Relaxed structures from a DFT study of an O vacancy near the interface of ZrO2/SiO2 on Si(001)

They can include metastable forms and reference structures, such as a clean host or a free molecule. Learned potentials proposed many of the starting structures, and made any amorphous part.

A periodic cell (H4O129Si122Zr33, charge +1, net moment 1 μB), relaxed in r2SCAN:
288
Lattice="10.8885 0 0 0 10.8885 0 1.0815 -0.3679 38.1182" pbc="T T T"
O 2.863 2.732 0.186
O 8.327 8.114 0.249
Si 4.044 3.855 0.29
Si 9.469 9.269 0.281
Si 1.598 1.732 0.42
Si 2.011 7.037 0.381
Si 4.114 9.38 0.429
Si 7.209 6.966 0.508
Si 7.523 1.796 0.568
Si 9.197 3.577 0.613
Si 2.835 0.047 1.629
Si 0.253 8.141 1.567
Si 8.487 0.021 1.74
Si 5.686 2.776 1.67
Si 3.036 5.456 1.744
Si 8.32 5.376 1.816
Si 5.64 8.189 1.768
Si 0.107 2.757 1.876
Si 4.28 1.372 2.987
Si 9.794 6.787 3.012
Si 1.539 9.526 3.015
Si 1.569 4.149 3.086
Si 4.348 6.798 3.148
Si 7.042 9.567 3.065
Si 9.788 1.292 3.217
Si 6.936 4.097 3.174
Si 5.635 0.022 4.41
Si 2.937 2.728 4.402
Si 2.917 8.184 4.416
Si 8.412 8.157 4.395
Si 8.352 2.703 4.473
Si 0.219 5.48 4.466
Si 0.263 10.827 4.518
Si 5.652 5.455 4.559
Si 1.613 1.361 5.811
Si 6.984 1.355 5.809
Si 4.261 4.068 5.825
Si 9.739 4.085 5.802
Si 1.573 6.835 5.807
Si 7.064 6.825 5.826
Si 4.292 9.536 5.788
Si 9.743 9.486 5.819
Si 8.367 -0.013 7.143
Si 2.955 0.006 7.197
Si 0.22 2.716 7.163
Si 5.635 2.714 7.181
Si 8.397 5.441 7.201
Si 2.92 5.459 7.163
Si 0.21 8.147 7.201
Si 5.668 8.179 7.167
Si 9.723 1.346 8.504
Si 1.574 4.099 8.515
Si 7.002 4.069 8.529
Si 4.3 6.798 8.52
Si 1.575 9.516 8.536
Si 7.032 9.535 8.528
Si 4.312 1.361 8.571
Si 9.749 6.797 8.576
Si 5.696 -0.006 9.916
Si 11.059 -0.034 9.875
Si 8.351 2.688 9.887
Si 2.942 2.766 9.89
Si 5.649 5.432 9.9
Si 11.119 5.426 9.918
Si 2.957 8.165 9.9
Si 8.37 8.177 9.918
Si 1.549 1.361 11.139
Si 9.709 4.059 11.211
Si 6.987 6.815 11.248
Si 7.035 1.33 11.319
Si 4.312 4.091 11.309
Si 1.599 6.803 11.262
Si 4.358 9.503 11.256
Si 9.71 9.53 11.317
Si 2.973 0.068 12.463
Si 11.029 2.624 12.518
Si 8.383 5.468 12.56
Si 11.12 8.159 12.624
Si 5.678 2.703 12.677
Si 2.969 5.495 12.669
Si 5.674 8.135 12.71
Si 8.33 -0.052 12.764
Si 1.515 4.023 13.75
Si 1.677 9.582 13.801
Si 4.289 1.302 13.983
Si 7.062 4.118 13.951
Si 9.743 6.798 13.966
Si 9.747 1.308 14.053
Si 4.264 6.856 14.157
Si 6.999 9.457 14.204
Si 2.621 2.514 15.115
Si 10.938 5.166 15.131
Si 0.564 0.159 15.237
Si 8.666 3.005 15.277
Si 5.932 5.658 15.34
Si 3.288 8.747 15.291
Si 5.101 10.387 15.298
Si 8.248 7.822 15.506
O 1.578 1.371 15.64
O 9.833 4.078 15.731
O 7.072 6.733 15.8
H 0.855 5.795 16.198
O 3.039 3.348 16.435
O 7.899 2.436 16.6
O 11.221 10.229 16.633
H 5.384 -0.07 16.697
O 5.406 5.012 16.723
O 2.504 8.634 16.75
O 8.932 8.084 16.973
Si 1.298 9.337 17.613
Si 2.661 3.348 18.014
O 10.06 5.901 17.992
Si 7.681 2.954 18.145
O 1.136 3.986 18.164
Si 5.593 4.352 18.195
Si 9.796 7.482 18.23
O 11.236 8.215 18.271
O 9.2 3.514 18.549
O 2.66 1.835 18.555
O 4.029 4.007 18.652
Si 10.529 4.496 18.69
O 1.973 10.221 18.776
O 7.273 1.695 19.071
O 6.089 5.447 19.295
Si 2.073 0.742 19.578
O 8.994 7.725 19.64
O 0.583 1.266 19.96
O 6.619 10.185 20.02
Si 7.48 0.663 20.301
O 10.75 4.79 20.251
O 9.085 0.381 20.393
O 2.968 0.592 20.907
Si 6.413 5.213 20.868
Si 10.361 1.066 21.096
O 7.853 4.583 21.204
Si 9.213 8.034 21.229
Zr 5.974 8.877 21.353
O 5.311 4.184 21.499
O 6.361 6.708 21.507
O 10.411 8.994 21.514
O 7.079 1.267 21.735
O 3.279 5.781 21.725
O 10.039 2.455 21.929
Zr 9.765 4.506 21.889
O 4.129 8.269 21.945
O 7.872 8.637 22.037
O 9.359 6.654 22.121
O 2.885 3.165 22.211
O 1.54 7.682 22.219
Si 3.919 4.391 22.26
O 10.951 0.288 22.397
Si 3.017 7.199 22.443
O 5.328 10.361 22.642
Zr 3.194 1.05 22.832
O 11.337 4.861 23.21
Zr 0.669 9.238 23.157
Zr 7.597 6.672 23.366
O 2.552 9.982 23.35
Zr 6.593 0.889 23.634
O 4.914 2.009 23.699
O 1.608 1.818 23.785
O 3.872 4.622 23.912
O 6.486 5.057 23.91
Zr 10.432 1.549 24.043
O 8.883 4.898 23.999
O 8.42 2.028 24.087
O 3.342 7.223 24.113
O 5.892 7.658 24.088
Zr 1.872 3.84 24.225
Zr 4.424 9.227 24.209
Zr 10.436 6.047 24.825
O 11.469 7.854 24.751
O 10.65 10.618 24.835
O 8.723 7.478 24.854
O 6.244 10.163 24.965
Zr 7.537 3.656 25.127
Zr 5.043 5.973 25.076
O 3.727 0.337 25.16
O 11.002 3.113 25.326
O 1.39 5.487 25.57
O 6.606 1.696 25.659
Zr 4.56 2.235 25.853
O 2.724 3.04 25.981
O 5.609 4.046 26.031
Zr 2.143 7.327 26.119
O 3.733 8.768 26.125
O 6.706 6.297 26.436
O 3.77 6.041 26.628
O 8.6 9.785 26.615
O 9.784 6.021 26.705
Zr 6.798 -0.217 26.864
Zr 8.299 7.612 26.875
Zr 10.519 10.428 26.904
O 1.482 0.806 26.993
O 8.012 3.767 27.039
O 1.295 9.141 26.995
Zr 3.04 10.477 27.014
O 9.935 1.484 27.134
Zr 0.941 2.756 27.233
O 4.733 0.874 27.468
O 6.49 8.834 27.695
Zr 6.507 4.921 28.01
O 9.987 7.98 28.129
O 1.876 6.867 28.185
O 7.291 1.131 28.326
O 10.406 3.948 28.329
O 2.265 3.763 28.444
Zr 8.909 2.498 28.547
O 4.919 3.642 28.552
Zr 3.356 5.48 28.625
O 8.028 6.205 28.679
Zr 9.967 5.898 28.883
O 5.213 6.387 28.994
O 2.824 9.669 28.996
O 10.626 10.361 29.024
Zr 0.852 8.54 29.124
Zr 5.619 1.869 29.358
O 0.873 1.898 29.526
Zr 5.79 8.328 29.546
O 7.306 3.473 29.561
O 5.418 10.499 29.832
O 3.723 1.508 30.034
O 11.049 6.993 30.281
Zr 2.341 2.969 30.361
O 9.241 1.87 30.462
O 2.872 5.121 30.525
O 7.403 8.216 30.561
Zr 3.594 10.357 30.678
Zr 10.89 0.503 30.763
O 9.556 4.664 30.925
O 0.985 9.398 31.047
O 4.439 8.481 31.086
O 5.854 2.501 31.425
Zr 7.927 3.257 31.575
O 1.955 0.905 31.792
O 1.059 3.7 31.863
Si 7.709 8.428 32.132
O 3.527 3.403 32.238
Si 10.584 4.526 32.152
O 7.078 4.959 32.262
Zr 11.173 7.919 32.323
O 9.175 7.888 32.418
O 9.877 0.073 32.473
O 2.422 7.236 32.451
O 7.44 9.975 32.504
Zr 2.529 5.2 32.643
Si 4.841 2.611 32.696
O 7.824 1.726 32.843
O 11.229 5.851 32.801
O 3.194 9.862 32.897
O 6.517 7.607 32.963
Si 8.404 0.253 33.114
O 4.264 1.141 33.099
Si 2.748 0.506 33.173
O 4.741 5.954 33.173
Zr 4.083 7.989 33.169
O 9.777 3.622 33.277
Si 6.387 5.956 33.291
O 5.449 3.326 34.038
O 11.212 8.735 34.149
O 1.926 0.803 34.501
O 2.413 5.212 34.618
O 8.265 0.069 34.742
O 7.2 5.841 34.707
Si 9.993 3.455 34.924
O 3.409 7.624 35.036
O 11.516 2.901 35.288
O 8.807 2.517 35.468
O 3.494 2.552 35.543
O 9.649 4.922 35.506
O 9.259 7.478 35.46
Si 1.962 1.97 35.629
Si 5.121 2.805 35.557
Si 2.431 6.459 35.64
Si 10.757 8.146 35.567
Si 7.822 1.252 35.745
O 6.209 1.583 35.726
Si 8.493 6.065 35.668
O 11.82 6.993 35.966
O 5.444 3.808 36.816
O 10.802 9.233 36.815
O 1.871 1.271 37.1
O 2.867 5.874 37.105
O 7.865 5.999 37.174
O 8.161 0.779 37.252
H 5.846 9.583 37.339
H 10.781 3.647 37.416
O 4.114 7.873 38.088

A periodic cell (H4O129Si122Zr33, charge +1, net moment 1 μB), relaxed in r2SCAN:
288
Lattice="10.8885 0 0 0 10.8885 0 1.0815 -0.3679 38.1182" pbc="T T T"
O 2.829 2.748 0.156
O 8.29 8.131 0.216
Si 4.02 3.859 0.298
Si 9.445 9.274 0.291
Si 1.576 1.738 0.43
Si 1.986 7.049 0.402
Si 4.075 9.395 0.446
Si 7.187 6.975 0.515
Si 7.5 1.805 0.582
Si 9.165 3.59 0.624
Si 2.803 0.064 1.644
Si 0.222 8.153 1.573
Si 8.464 0.032 1.744
Si 5.656 2.785 1.669
Si 3.016 5.47 1.747
Si 8.291 5.396 1.825
Si 5.61 8.201 1.764
Si 0.082 2.772 1.872
Si 4.245 1.397 3.006
Si 9.757 6.812 3.033
Si 1.5 9.55 3.032
Si 1.534 4.174 3.098
Si 7.004 9.589 3.075
Si 9.754 1.318 3.229
Si 6.898 4.12 3.183
Si 4.315 6.822 3.163
Si 5.599 0.049 4.419
Si 2.901 2.76 4.412
Si 2.882 8.212 4.425
Si 8.374 8.189 4.405
Si 0.226 -0.029 4.532
Si 8.315 2.733 4.481
Si 0.187 5.511 4.477
Si 5.62 5.485 4.569
Si 1.573 1.401 5.832
Si 6.938 1.395 5.828
Si 4.219 4.107 5.844
Si 9.697 4.126 5.821
Si 1.53 6.876 5.828
Si 7.024 6.864 5.846
Si 9.698 9.526 5.839
Si 4.248 9.574 5.808
Si 8.324 0.033 7.157
Si 2.914 0.051 7.215
Si 5.588 2.757 7.201
Si 11.066 2.763 7.177
Si 2.877 5.503 7.176
Si 8.357 5.489 7.22
Si 5.627 8.223 7.181
Si 11.055 8.194 7.219
Si 9.676 1.399 8.524
Si 1.524 4.155 8.539
Si 4.25 6.85 8.538
Si 6.982 9.593 8.549
Si 4.254 1.416 8.607
Si 6.956 4.119 8.553
Si 9.701 6.855 8.609
Si 1.524 9.574 8.564
Si 11.01 0.035 9.902
Si 5.651 0.056 9.939
Si 8.31 2.744 9.907
Si 2.874 2.823 9.926
Si 5.598 5.488 9.911
Si 11.072 5.483 9.943
Si 2.909 8.22 9.914
Si 8.324 8.253 9.943
Si 1.463 1.44 11.204
Si 9.663 4.113 11.247
Si 4.255 4.158 11.332
Si 1.545 6.871 11.289
Si 6.932 6.881 11.258
Si 4.298 9.574 11.274
Si 6.992 1.397 11.352
Si 9.656 9.62 11.358
Si 2.914 0.14 12.479
Si 10.941 2.7 12.617
Si 8.332 5.54 12.555
Si 11.069 8.244 12.641
Si 5.624 2.77 12.691
Si 2.909 5.557 12.693
Si 5.622 8.208 12.711
Si 8.288 0.049 12.829
Si 1.469 4.097 13.825
Si 1.597 9.689 13.835
Si 4.239 1.371 14
Si 6.994 4.216 13.958
Si 9.682 6.872 13.963
Si 9.62 1.436 14.229
Si 4.198 6.949 14.161
Si 6.942 9.524 14.219
Si 2.603 2.581 15.158
Si 10.885 5.281 15.159
Si 0.505 0.276 15.286
Si 5.878 5.769 15.309
Si 3.23 8.835 15.286
Si 5.047 10.454 15.31
Si 8.53 3.229 15.432
Si 8.193 7.889 15.496
O 1.549 1.46 15.724
O 9.767 4.24 15.836
O 7.013 6.809 15.878
H 0.794 5.957 16.209
O 3.084 3.372 16.504
H 5.321 -0.007 16.715
O 5.373 5.023 16.7
O 11.194 10.328 16.687
O 2.473 8.689 16.767
O 7.666 3.021 16.853
O 8.937 8.159 16.95
Si 1.305 9.444 17.624
Si 2.595 3.459 18.034
O 1.069 4.035 18.102
O 10.067 6.012 18.061
Si 9.802 7.607 18.211
Si 5.119 5.14 18.267
O 11.232 8.348 18.328
Si 7.788 3.199 18.445
O 2.755 2.026 18.734
O 3.742 4.431 18.725
O 2.054 10.35 18.736
O 9.303 3.625 18.776
Si 10.6 4.651 18.762
O 6.581 4.436 19.044
O 7.269 1.89 19.2
Si 2.15 0.818 19.62
O 8.961 7.833 19.602
O 0.638 1.294 19.982
O 6.655 10.268 20.024
Si 7.503 0.744 20.349
O 10.936 4.929 20.301
O 9.113 0.468 20.388
Si 6.58 4.914 20.805
O 3.026 0.578 20.947
Si 10.421 1.077 21.113
O 6.453 6.497 21.081
Si 9.196 8.004 21.194
Zr 5.981 8.845 21.24
O 7.975 4.325 21.267
O 5.304 4.079 21.358
O 3.307 5.738 21.649
O 10.35 8.974 21.593
O 7.11 1.285 21.797
O 4.175 8.198 21.817
Zr 9.926 4.497 21.905
O 10.148 2.456 21.978
O 9.348 6.586 22.011
O 7.815 8.514 22
O 1.581 7.688 22.141
O 2.908 3.126 22.203
Si 3.945 4.352 22.189
O 10.999 0.26 22.394
Si 3.048 7.164 22.363
O 5.391 10.287 22.608
Zr 3.266 1.034 22.88
Zr 0.717 9.205 23.149
O 11.443 4.866 23.228
Zr 7.653 6.63 23.311
O 2.624 9.936 23.361
Zr 6.596 0.829 23.67
O 4.97 1.983 23.707
O 1.66 1.778 23.81
O 3.928 4.614 23.832
O 6.543 5.019 23.792
O 5.92 7.584 23.945
O 8.962 4.837 23.962
O 3.376 7.194 24.035
Zr 10.486 1.508 24.069
O 8.46 1.946 24.104
Zr 1.963 3.789 24.241
Zr 4.472 9.18 24.176
O 11.509 7.78 24.709
O 8.753 7.382 24.815
O 10.712 10.561 24.824
Zr 10.482 5.97 24.857
Zr 7.584 3.6 25.041
Zr 5.086 5.927 25
O 6.282 10.058 24.961
O 3.8 0.324 25.192
O 11.057 3.097 25.321
O 1.447 5.436 25.602
O 6.631 1.611 25.694
O 5.677 4.025 25.892
O 2.796 3.001 25.975
Zr 4.654 2.211 26.087
Zr 2.188 7.286 26.072
O 3.778 8.699 26.082
O 6.739 6.233 26.368
O 3.825 5.988 26.579
O 8.646 9.686 26.594
O 9.82 5.969 26.718
Zr 8.327 7.534 26.872
Zr 10.545 10.385 26.896
Zr 6.82 10.563 26.868
O 1.535 0.763 26.986
O 8.057 3.697 26.963
O 1.308 9.078 26.966
Zr 3.07 10.398 26.991
O 9.985 1.445 27.089
Zr 0.992 2.708 27.234
O 4.831 0.621 27.515
O 6.533 8.721 27.708
Zr 6.52 4.798 27.9
O 5.067 3.22 28.162
O 1.917 6.851 28.157
O 9.982 7.902 28.168
O 7.395 0.994 28.327
O 10.448 3.899 28.32
O 2.363 3.691 28.43
Zr 8.94 2.44 28.517
Zr 3.312 5.472 28.595
O 8.014 6.113 28.626
Zr 9.959 5.833 28.917
O 5.232 6.203 28.958
O 2.837 9.608 28.984
O 10.646 10.319 29.003
Zr 0.852 8.491 29.127
Zr 5.709 1.677 29.379
O 0.917 1.85 29.499
O 7.312 3.398 29.512
Zr 5.815 8.175 29.546
O 5.486 10.399 29.879
O 3.772 1.432 30.008
O 11.105 6.916 30.267
O 9.284 1.848 30.432
Zr 2.386 2.897 30.367
O 2.951 5.037 30.501
O 7.416 8.104 30.567
Zr 3.631 10.279 30.664
Zr 10.916 0.463 30.757
O 9.565 4.642 30.898
O 4.44 8.371 31.036
O 0.974 9.349 31.038
O 5.852 2.491 31.396
Zr 7.933 3.225 31.553
O 1.985 0.858 31.767
O 1.069 3.667 31.815
Si 10.595 4.485 32.13
Si 7.731 8.363 32.135
O 7.095 4.924 32.242
O 3.52 3.331 32.255
Zr 11.199 7.872 32.346
O 2.439 7.18 32.44
O 9.2 7.822 32.4
O 9.891 0.054 32.454
O 7.477 9.917 32.475
Si 4.861 2.566 32.695
Zr 2.542 5.146 32.651
O 7.818 1.673 32.776
O 11.246 5.8 32.793
O 3.223 9.81 32.852
O 6.53 7.56 32.968
Si 8.414 0.214 33.099
O 4.304 1.078 33.067
Si 2.783 0.458 33.155
O 9.78 3.58 33.24
O 4.757 5.901 33.16
Zr 4.102 7.93 33.175
Si 6.404 5.903 33.295
O 5.464 3.289 34.028
O 11.208 8.715 34.141
O 1.956 0.755 34.478
O 2.433 5.187 34.612
O 8.255 0.049 34.721
O 7.215 5.788 34.701
Si 9.999 3.419 34.903
O 3.42 7.587 35.015
O 11.521 2.855 35.24
O 8.796 2.49 35.413
O 9.264 7.447 35.433
O 3.498 2.52 35.503
O 9.661 4.891 35.471
Si 1.969 1.927 35.616
Si 5.123 2.781 35.562
Si 2.435 6.432 35.65
Si 10.752 8.129 35.573
Si 7.821 1.228 35.743
O 6.209 1.554 35.711
Si 8.505 6.032 35.674
O 11.822 6.969 35.927
O 5.435 3.791 36.807
O 10.8 9.213 36.809
O 1.867 1.25 37.085
O 2.861 5.874 37.113
O 8.175 0.781 37.245
O 7.878 5.976 37.17
H 10.732 3.638 37.409
H 5.802 9.605 37.354
O 4.071 7.895 38.078

A periodic cell (H4O129Si122Zr33), relaxed in r2SCAN:
288
Lattice="10.8885 0 0 0 10.8885 0 1.0815 -0.3679 38.1182" pbc="T T T"
O 2.86 2.722 0.161
O 8.321 8.106 0.224
Si 4.038 3.848 0.304
Si 9.462 9.264 0.296
Si 1.595 1.727 0.431
Si 2.003 7.035 0.4
Si 4.104 9.373 0.442
Si 7.201 6.965 0.52
Si 7.514 1.791 0.586
Si 9.186 3.569 0.627
Si 2.826 0.042 1.631
Si 0.244 8.137 1.568
Si 8.481 0.013 1.742
Si 5.677 2.77 1.672
Si 3.031 5.451 1.743
Si 8.31 5.374 1.817
Si 5.633 8.184 1.771
Si 0.104 2.752 1.875
Si 4.273 1.366 2.996
Si 9.786 6.782 3.021
Si 1.532 9.52 3.023
Si 1.563 4.145 3.095
Si 7.034 9.562 3.075
Si 9.784 1.285 3.221
Si 6.929 4.091 3.18
Si 4.343 6.791 3.156
Si 5.627 0.015 4.411
Si 2.93 2.724 4.401
Si 2.912 8.177 4.414
Si 8.405 8.153 4.395
Si 8.348 2.696 4.468
Si 0.215 5.476 4.466
Si 0.257 10.823 4.519
Si 5.648 5.45 4.559
Si 1.609 1.356 5.816
Si 6.979 1.351 5.811
Si 4.255 4.063 5.829
Si 9.733 4.079 5.805
Si 1.568 6.831 5.811
Si 7.06 6.82 5.832
Si 4.285 9.529 5.793
Si 9.736 9.482 5.824
Si 8.362 -0.017 7.139
Si 2.95 0.001 7.194
Si 0.215 2.712 7.159
Si 5.63 2.709 7.177
Si 8.393 5.435 7.197
Si 2.914 5.455 7.16
Si 0.204 8.143 7.197
Si 5.663 8.173 7.165
Si 9.719 1.341 8.505
Si 1.569 4.095 8.516
Si 6.997 4.064 8.53
Si 4.295 6.792 8.522
Si 1.57 9.511 8.537
Si 7.028 9.532 8.529
Si 4.309 1.356 8.572
Si 9.746 6.791 8.578
Si 5.692 -0.01 9.911
Si 11.055 -0.038 9.869
Si 8.348 2.684 9.879
Si 2.939 2.762 9.884
Si 5.645 5.427 9.894
Si 11.115 5.421 9.914
Si 2.952 8.16 9.894
Si 8.367 8.173 9.912
Si 1.545 1.358 11.137
Si 9.703 4.055 11.211
Si 6.984 6.81 11.246
Si 7.033 1.328 11.317
Si 4.309 4.087 11.307
Si 1.595 6.799 11.262
Si 4.352 9.502 11.255
Si 9.707 9.525 11.315
Si 2.968 0.065 12.454
Si 11.024 2.62 12.507
Si 8.378 5.465 12.551
Si 11.118 8.157 12.618
Si 5.676 2.699 12.67
Si 2.966 5.49 12.662
Si 5.668 8.131 12.699
Si 8.328 -0.055 12.756
Si 1.513 4.014 13.748
Si 1.673 9.582 13.801
Si 4.285 1.299 13.978
Si 7.059 4.116 13.951
Si 9.738 6.794 13.963
Si 9.745 1.305 14.052
Si 4.261 6.852 14.154
Si 6.996 9.452 14.198
Si 2.62 2.506 15.105
Si 10.932 5.16 15.117
Si 0.562 0.161 15.227
Si 8.666 3.003 15.263
Si 5.929 5.66 15.328
Si 3.286 8.743 15.281
Si 5.095 10.379 15.287
Si 8.242 7.819 15.492
O 1.579 1.368 15.651
O 9.83 4.076 15.74
O 7.067 6.732 15.808
H 0.848 5.788 16.188
O 3.042 3.34 16.432
O 7.905 2.431 16.598
O 11.216 10.235 16.634
H 5.372 -0.078 16.688
O 5.401 5.019 16.722
O 2.504 8.636 16.751
O 8.925 8.083 16.97
Si 1.294 9.34 17.601
Si 2.662 3.347 18.004
O 10.061 5.905 18.001
Si 7.679 2.956 18.131
O 1.136 3.983 18.169
Si 5.589 4.353 18.183
Si 9.793 7.489 18.219
O 11.231 8.224 18.274
O 2.661 1.839 18.564
O 9.195 3.517 18.558
O 4.026 4.009 18.653
Si 10.527 4.495 18.681
O 1.966 10.22 18.779
O 7.274 1.703 19.075
O 6.085 5.441 19.297
Si 2.067 0.741 19.572
O 8.992 7.729 19.639
O 0.579 1.27 19.963
O 6.614 10.192 20.025
O 10.747 4.785 20.249
Si 7.476 0.672 20.301
O 9.08 0.382 20.404
O 2.957 0.593 20.91
Si 6.403 5.212 20.867
Si 10.359 1.069 21.097
O 7.844 4.593 21.225
Si 9.209 8.033 21.225
Zr 5.969 8.877 21.346
O 5.304 4.184 21.505
O 6.346 6.707 21.509
O 10.401 8.998 21.525
O 7.073 1.273 21.736
O 3.273 5.784 21.73
O 10.035 2.456 21.936
Zr 9.764 4.509 21.881
O 4.123 8.273 21.955
O 7.864 8.631 22.034
O 9.359 6.656 22.124
O 2.874 3.169 22.216
O 1.533 7.684 22.224
Si 3.912 4.393 22.263
O 10.952 0.292 22.4
Si 3.011 7.202 22.447
O 5.328 10.359 22.642
Zr 3.184 1.05 22.829
O 11.329 4.861 23.213
Zr 0.662 9.241 23.161
Zr 7.59 6.666 23.36
O 2.547 9.983 23.355
Zr 6.587 0.891 23.632
O 4.906 2.008 23.698
O 1.604 1.82 23.791
O 3.865 4.623 23.917
O 6.478 5.055 23.916
Zr 10.426 1.552 24.044
O 8.876 4.9 24.004
O 8.415 2.028 24.091
O 3.335 7.224 24.117
O 5.887 7.655 24.092
Zr 1.865 3.842 24.229
Zr 4.421 9.226 24.208
Zr 10.428 6.051 24.824
O 11.46 7.858 24.755
O 10.642 10.621 24.837
O 8.711 7.478 24.852
O 6.24 10.165 24.966
Zr 7.532 3.657 25.131
Zr 5.038 5.975 25.08
O 3.723 0.337 25.162
O 10.996 3.113 25.33
O 1.382 5.491 25.571
O 6.599 1.698 25.658
Zr 4.553 2.235 25.85
O 2.718 3.041 25.984
O 5.602 4.046 26.038
Zr 2.136 7.329 26.122
O 3.728 8.769 26.126
O 6.698 6.299 26.441
O 3.762 6.043 26.63
O 8.593 9.787 26.616
O 9.777 6.025 26.705
Zr 6.792 -0.213 26.865
Zr 8.293 7.614 26.875
Zr 10.514 10.429 26.908
O 1.476 0.806 26.993
O 8.006 3.771 27.041
O 1.29 9.143 26.997
Zr 3.036 10.479 27.017
O 9.928 1.484 27.139
Zr 0.936 2.757 27.238
O 4.726 0.879 27.468
O 6.481 8.841 27.696
Zr 6.501 4.924 28.016
O 9.98 7.985 28.128
O 1.872 6.872 28.186
O 7.284 1.137 28.327
O 10.401 3.952 28.329
O 2.259 3.767 28.445
Zr 8.904 2.502 28.551
O 4.913 3.651 28.562
Zr 3.352 5.483 28.631
O 8.024 6.209 28.68
Zr 9.962 5.902 28.887
O 5.207 6.393 28.995
O 2.819 9.675 28.999
O 10.622 10.364 29.026
Zr 0.846 8.543 29.129
Zr 5.614 1.874 29.366
O 0.869 1.901 29.524
Zr 5.78 8.336 29.55
O 7.302 3.477 29.563
O 5.414 10.509 29.836
O 3.716 1.513 30.032
O 11.045 6.995 30.279
Zr 2.334 2.975 30.364
O 9.239 1.874 30.462
O 2.864 5.124 30.525
O 7.394 8.219 30.56
Zr 3.589 10.363 30.686
Zr 10.886 0.506 30.767
O 9.554 4.669 30.923
O 0.977 9.401 31.049
O 4.432 8.489 31.086
O 5.847 2.508 31.426
Zr 7.923 3.263 31.583
O 1.948 0.908 31.79
O 1.052 3.701 31.865
Si 7.703 8.429 32.132
O 3.522 3.406 32.237
Si 10.578 4.529 32.154
O 7.07 4.965 32.258
Zr 11.17 7.924 32.338
O 9.17 7.888 32.409
O 9.87 0.077 32.472
O 2.418 7.239 32.451
O 7.437 9.976 32.502
Si 4.836 2.615 32.702
Zr 2.525 5.203 32.655
O 7.816 1.725 32.833
O 11.225 5.854 32.8
O 3.184 9.865 32.895
O 6.511 7.609 32.962
Si 8.398 0.254 33.119
O 4.257 1.139 33.085
Si 2.74 0.509 33.176
O 4.735 5.958 33.172
Zr 4.074 7.991 33.182
O 9.766 3.626 33.274
Si 6.382 5.958 33.297
O 5.442 3.326 34.041
O 11.197 8.741 34.153
O 1.916 0.805 34.499
O 2.412 5.217 34.62
O 8.256 0.072 34.742
O 7.195 5.841 34.706
Si 9.985 3.456 34.929
O 3.4 7.624 35.034
O 11.509 2.902 35.277
O 9.249 7.479 35.449
O 8.793 2.518 35.453
O 3.486 2.554 35.526
O 9.64 4.925 35.5
Si 1.955 1.969 35.637
Si 5.114 2.805 35.569
Si 10.744 8.151 35.578
O 6.201 1.579 35.716
Si 8.484 6.067 35.679
Si 2.423 6.46 35.654
Si 7.814 1.252 35.755
O 11.808 6.991 35.948
O 5.439 3.806 36.819
O 10.797 9.232 36.82
O 1.867 1.269 37.098
O 2.855 5.878 37.111
O 7.855 5.999 37.176
O 8.16 0.783 37.253
H 5.837 9.576 37.35
H 10.756 3.621 37.417
O 4.106 7.868 38.081
